Relaxed structures: In0.5625Ga0.4375As/In0.5625Al0.4375As on InP(001)

Each layer is strained to the substrate's lattice, and an alloy is one quasirandom cell.

A superlattice of the two layers (Al11As48Ga11In26), relaxed in r2SCAN:
96
Lattice="8.3226 0 0 0 8.3226 0 0 0 35.4321" pbc="T T T"
In 8.294 4.196 0.738
Ga 4.2 4.202 0.759
In 4.195 8.29 0.801
In 8.284 8.279 0.755
As 2.173 4.243 2.16
As 6.159 4.181 2.266
As 2.066 8.228 2.314
As 6.251 8.318 2.422
In 2.093 2.128 3.715
Ga 6.228 2.141 3.704
Ga 2.095 6.181 3.672
Ga 6.228 6.195 3.707
As 0.004 6.138 5.046
As 4.156 6.152 5.067
As 4.272 2.176 5.18
As 8.211 2.185 5.158
Ga 4.195 4.202 6.571
Ga 8.288 4.2 6.565
In 4.196 8.288 6.591
In 8.281 8.287 6.589
As 2.08 4.168 7.885
As 6.243 4.269 8.001
As 2.087 0.01 8.098
As 6.228 8.218 8.214
In 6.227 2.143 9.578
In 2.103 2.155 9.573
In 2.101 6.183 9.567
Ga 6.232 6.181 9.572
As 8.22 6.217 10.999
As 0.006 2.087 11.117
As 4.273 6.124 11.072
As 4.163 2.203 11.191
Ga 4.207 4.202 12.622
In 8.292 4.192 12.635
In 4.198 8.288 12.579
In 8.28 8.276 12.624
As 2.188 4.271 14.039
As 2.102 8.206 14.127
As 6.212 0.008 14.242
As 6.148 4.159 14.154
In 2.121 2.103 15.533
Ga 2.129 6.21 15.548
Ga 6.203 6.218 15.545
Ga 6.195 2.109 15.578
As 8.316 6.228 16.838
As 8.232 2.08 16.945
As 4.178 6.154 16.98
As 4.247 2.165 17.084
Al 4.196 4.19 18.482
In 8.287 4.191 18.47
In 4.196 8.288 18.524
In 8.282 8.28 18.479
As 2.174 4.254 19.885
As 6.146 4.178 19.998
As 2.066 8.23 20.04
As 6.252 8.315 20.153
In 2.091 2.131 21.438
Al 6.229 2.133 21.419
Al 2.091 6.189 21.4
Al 6.229 6.196 21.428
As 0.003 6.124 22.761
As 4.155 6.139 22.78
As 4.277 2.178 22.898
As 8.206 2.187 22.878
Al 4.191 4.195 24.297
Al 8.29 4.194 24.294
In 4.194 8.284 24.3
In 8.281 8.283 24.298
As 2.079 4.166 25.601
As 6.241 4.279 25.715
As 2.085 0.004 25.811
As 6.228 8.218 25.926
In 2.1 2.148 27.287
In 6.225 2.144 27.287
In 2.098 6.183 27.289
Al 6.227 6.188 27.287
As 8.213 6.219 28.716
As 0.001 2.089 28.832
As 4.274 6.115 28.787
As 4.162 2.199 28.903
Al 4.196 4.193 30.331
In 4.195 8.285 30.29
In 8.28 8.279 30.34
In 8.285 4.192 30.356
As 2.187 4.28 31.754
As 2.103 8.208 31.846
As 6.132 4.158 31.871
As 6.208 0.006 31.964
In 2.121 2.11 33.247
Al 6.198 2.109 33.283
Al 2.123 6.214 33.264
Al 6.205 6.217 33.254
As 8.314 6.234 34.535
As 8.229 2.079 34.651
As 4.178 6.162 34.678
As 4.253 2.168 34.791
